Relaxed structures from a DFT study of AlHCl2 adsorbed on Ru(0001)

They can include metastable forms and reference structures, such as a clean host or a free molecule. Learned potentials proposed many of the starting structures, and made any amorphous part.

A slab (AlCl2HRu64), relaxed in rev-vdW-DF2 with the first 32 atoms held:
68
Lattice="10.8425 0 0 -5.4212 9.3898 0 0 0 22.5" pbc="T T F"
Ru 0 1.565 6
Ru 2.711 1.565 6
Ru 5.421 1.565 6
Ru 8.132 1.565 6
Ru -1.355 3.912 6
Ru 1.355 3.912 6
Ru 4.066 3.912 6
Ru 6.777 3.912 6
Ru -2.711 6.26 6
Ru 0 6.26 6
Ru 2.711 6.26 6
Ru 5.421 6.26 6
Ru -4.066 8.607 6
Ru -1.355 8.607 6
Ru 1.355 8.607 6
Ru 4.066 8.607 6
Ru 1.355 0.783 8.138
Ru 4.066 0.783 8.138
Ru 6.777 0.783 8.138
Ru 9.487 0.783 8.138
Ru 0 3.13 8.138
Ru 2.711 3.13 8.138
Ru 5.421 3.13 8.138
Ru 8.132 3.13 8.138
Ru -1.355 5.477 8.138
Ru 1.355 5.477 8.138
Ru 4.066 5.477 8.138
Ru 6.777 5.477 8.138
Ru -2.711 7.825 8.138
Ru 0 7.825 8.138
Ru 2.711 7.825 8.138
Ru 5.421 7.825 8.138
Ru 4.074 3.915 10.246
Ru 0.01 1.549 10.259
Ru 2.709 1.56 10.252
Ru 5.427 1.561 10.268
Ru 8.14 1.563 10.264
Ru -1.356 3.912 10.255
Ru 1.372 3.908 10.268
Ru 6.788 3.905 10.28
Ru -2.703 6.257 10.281
Ru 0.007 6.253 10.272
Ru 2.719 6.255 10.277
Ru 5.43 6.257 10.275
Ru -4.06 8.6 10.273
Ru -1.344 8.599 10.276
Ru 1.36 8.602 10.265
Ru 4.067 8.604 10.284
Ru 1.369 0.767 12.335
Ru 4.064 0.789 12.332
Ru 6.779 0.783 12.331
Ru 9.478 0.76 12.33
Ru 2.767 3.098 12.335
Ru 5.407 3.125 12.33
Ru 8.116 3.132 12.333
Ru -1.387 5.495 12.328
Ru 4.089 5.474 12.329
Ru 6.781 5.469 12.334
Ru -2.704 7.827 12.331
Ru -0.015 7.838 12.328
Ru 2.726 7.845 12.328
Ru 5.421 7.824 12.334
Ru -0.049 3.105 12.379
Ru 1.362 5.502 12.378
H -0.449 3.121 14.018
Al 1.39 3.368 14.444
Cl 1.323 5.609 14.857
Cl 1.609 2.342 16.277

A slab (AlCl2HRu64), relaxed in rev-vdW-DF2 with the first 32 atoms held:
68
Lattice="10.8425 0 0 -5.4212 9.3898 0 0 0 22.5" pbc="T T F"
Ru 0 1.565 6
Ru 2.711 1.565 6
Ru 5.421 1.565 6
Ru 8.132 1.565 6
Ru -1.355 3.912 6
Ru 1.355 3.912 6
Ru 4.066 3.912 6
Ru 6.777 3.912 6
Ru -2.711 6.26 6
Ru 0 6.26 6
Ru 2.711 6.26 6
Ru 5.421 6.26 6
Ru -4.066 8.607 6
Ru -1.355 8.607 6
Ru 1.355 8.607 6
Ru 4.066 8.607 6
Ru 1.355 0.783 8.138
Ru 4.066 0.783 8.138
Ru 6.777 0.783 8.138
Ru 9.487 0.783 8.138
Ru 0 3.13 8.138
Ru 2.711 3.13 8.138
Ru 5.421 3.13 8.138
Ru 8.132 3.13 8.138
Ru -1.355 5.477 8.138
Ru 1.355 5.477 8.138
Ru 4.066 5.477 8.138
Ru 6.777 5.477 8.138
Ru -2.711 7.825 8.138
Ru 0 7.825 8.138
Ru 2.711 7.825 8.138
Ru 5.421 7.825 8.138
Ru -1.348 3.915 10.246
Ru 5.431 1.549 10.259
Ru 0.005 1.562 10.268
Ru 2.719 1.564 10.263
Ru 8.13 1.561 10.252
Ru 1.366 3.905 10.28
Ru 4.065 3.912 10.255
Ru 6.793 3.908 10.267
Ru -2.702 6.255 10.277
Ru 0.008 6.258 10.275
Ru 2.718 6.258 10.281
Ru 5.428 6.253 10.272
Ru -4.061 8.602 10.265
Ru -1.354 8.604 10.284
Ru 1.361 8.6 10.273
Ru 4.077 8.599 10.276
Ru 1.358 0.783 12.331
Ru 4.058 0.761 12.329
Ru 6.79 0.767 12.335
Ru 9.485 0.79 12.332
Ru -0.014 3.125 12.329
Ru 2.694 3.132 12.332
Ru 8.187 3.098 12.335
Ru -1.333 5.475 12.328
Ru 1.359 5.469 12.333
Ru 4.035 5.496 12.328
Ru -2.695 7.845 12.327
Ru 0 7.825 12.334
Ru 2.717 7.828 12.331
Ru 5.406 7.838 12.327
Ru 5.371 3.106 12.378
Ru 6.783 5.503 12.377
H 4.971 3.124 14.017
Al 6.81 3.37 14.444
Cl 6.742 5.613 14.856
Cl 7.007 2.349 16.282
